Relaxed crystal structures

In3C (R-3m), relaxed in r2SCAN:
{"group": "R-3m", "cell": {"a": 3.704, "c": 69.24}, "sites": [["In", "3a", 0, 0, 0], ["In", "6c", 0, 0, 0.0947], ["In", "6c", 0, 0, 0.1357], ["In", "6c", 0, 0, 0.2696], ["In", "6c", 0, 0, 0.3651], ["C", "3b", 0, 0, 0.5], ["C", "6c", 0, 0, 0.4809]]}

In3C (Pm-3m), relaxed in r2SCAN:
{"group": "Pm-3m", "cell": {"a": 4.761}, "sites": [["C", "1a", 0, 0, 0], ["In", "3d", 0.5, 0, 0]]}

In3C (P-3m1), relaxed in r2SCAN:
{"group": "P-3m1", "cell": {"a": 3.543, "c": 7.529}, "sites": [["C", "1a", 0, 0, 0], ["In", "2d", "1/3", "2/3", 0.1637], ["In", "1b", 0, 0, 0.5]]}

In3C (P-3m1), relaxed in r2SCAN:
{"group": "P-3m1", "cell": {"a": 3.529, "c": 16.247}, "sites": [["C", "2c", 0, 0, 0.0404], ["In", "2d", "1/3", "2/3", 0.1146], ["In", "2c", 0, 0, 0.2719], ["In", "2d", "2/3", "1/3", 0.4236]]}

In3C (Pmma), relaxed in r2SCAN:
{"group": "Pmma", "cell": {"a": 4.908, "b": 4.291, "c": 34.42}, "sites": [["C", "4k", 0.25, 0.3334, 0], ["C", "4g", 0, 0.1665, 0], ["In", "2e", 0.25, 0, 0.1104], ["In", "2f", 0.75, 0.5, 0.1106], ["In", "2e", 0.75, 0, 0.182], ["In", "2f", 0.25, 0.5, 0.1819], ["In", "2e", 0.25, 0, 0.2515], ["In", "2f", 0.75, 0.5, 0.2516], ["In", "2e", 0.75, 0, 0.3223], ["In", "2f", 0.25, 0.5, 0.3222], ["In", "2e", 0.25, 0, 0.3926], ["In", "2f", 0.75, 0.5, 0.3927], ["In", "2e", 0.75, 0, 0.4639], ["In", "2f", 0.25, 0.5, 0.4638]]}

In3C (P21/m), relaxed in r2SCAN:
{"group": "P2_1/m", "cell": {"a": 4.279, "b": 4.886, "c": 68.614, "beta": 88.18}, "sites": [["C", "2e", 0.4832, 0.25, 0.0257], ["C", "2e", 0.816, 0.25, 0.0257], ["C", "2e", 0.4831, 0.75, 0.0257], ["C", "2e", 0.816, 0.75, 0.0257], ["C", "4f", 0.316, 0, 0.0257], ["C", "4f", -0.0169, 0, 0.0257], ["In", "2e", 0.2101, 0.25, 0.0811], ["In", "2e", 0.7097, 0.75, 0.0816], ["In", "2e", 0.1907, 0.75, 0.1177], ["In", "2e", 0.6909, 0.25, 0.1173], ["In", "2e", 0.1722, 0.25, 0.1527], ["In", "2e", 0.6718, 0.75, 0.1537], ["In", "2e", 0.1526, 0.75, 0.1907], ["In", "2e", 0.6534, 0.25, 0.1891], ["In", "2e", 0.135, 0.25, 0.2252], ["In", "2e", 0.634, 0.75, 0.2273], ["In", "2e", 0.1151, 0.75, 0.2643], ["In", "2e", 0.6165, 0.25, 0.2616], ["In", "2e", 0.0979, 0.25, 0.298], ["In", "2e", 0.5965, 0.75, 0.3008], ["In", "2e", 0.0783, 0.75, 0.3371], ["In", "2e", 0.5798, 0.25, 0.3342], ["In", "2e", 0.062, 0.25, 0.3705], ["In", "2e", 0.5601, 0.75, 0.3741], ["In", "2e", 0.0422, 0.75, 0.4108], ["In", "2e", 0.5443, 0.25, 0.4069], ["In", "2e", 0.0269, 0.25, 0.4434], ["In", "2e", 0.5247, 0.75, 0.4474], ["In", "2e", 0.0075, 0.75, 0.4838], ["In", "2e", 0.5097, 0.25, 0.4799]]}

In3C (P-3), relaxed in r2SCAN:
{"group": "P-3", "cell": {"a": 4.245, "c": 110.159}, "sites": [["C", "6g", 0.3333, 0, 0], ["C", "6g", 0.3333, 0.0001, 0.032], ["C", "2c", 0, 0, 0.032], ["C", "2d", "1/3", "2/3", 0.032], ["C", "2d", "2/3", "1/3", 0.032], ["In", "2d", "1/3", "2/3", 0.065], ["In", "2c", 0, 0, 0.0812], ["In", "2d", "2/3", "1/3", 0.0966], ["In", "2d", "1/3", "2/3", 0.1131], ["In", "2c", 0, 0, 0.1297], ["In", "2d", "2/3", "1/3", 0.1459], ["In", "2d", "1/3", "2/3", 0.1622], ["In", "2c", 0, 0, 0.1788], ["In", "2d", "2/3", "1/3", 0.1953], ["In", "2d", "1/3", "2/3", 0.2116], ["In", "2c", 0, 0, 0.2281], ["In", "2d", "2/3", "1/3", 0.2445], ["In", "2d", "1/3", "2/3", 0.261], ["In", "2c", 0, 0, 0.2776], ["In", "2d", "2/3", "1/3", 0.294], ["In", "2d", "1/3", "2/3", 0.3105], ["In", "2c", 0, 0, 0.3269], ["In", "2d", "2/3", "1/3", 0.3435], ["In", "2d", "1/3", "2/3", 0.36], ["In", "2c", 0, 0, 0.3764], ["In", "2d", "2/3", "1/3", 0.3929], ["In", "2d", "1/3", "2/3", 0.4094], ["In", "2c", 0, 0, 0.4258], ["In", "2d", "2/3", "1/3", 0.4423], ["In", "2d", "1/3", "2/3", 0.4588], ["In", "2c", 0, 0, 0.4753], ["In", "2d", "2/3", "1/3", 0.4918]]}

In3C (P21/c), relaxed in r2SCAN:
{"group": "P2_1/c", "cell": {"a": 34.417, "b": 4.908, "c": 4.291, "beta": 91.11}, "sites": [["In", "4e", 0.0362, 0, 0.2556], ["In", "4e", 0.1073, 0, 0.7666], ["In", "4e", 0.1777, 0, 0.2776], ["In", "4e", 0.2484, 0, 0.7886], ["In", "4e", 0.318, 0, 0.2998], ["In", "4e", 0.3894, 0.5001, 0.3114], ["C", "4e", 0.5, 0.125, 0.5834], ["C", "4e", 0.5, 0.125, 0.9165]]}
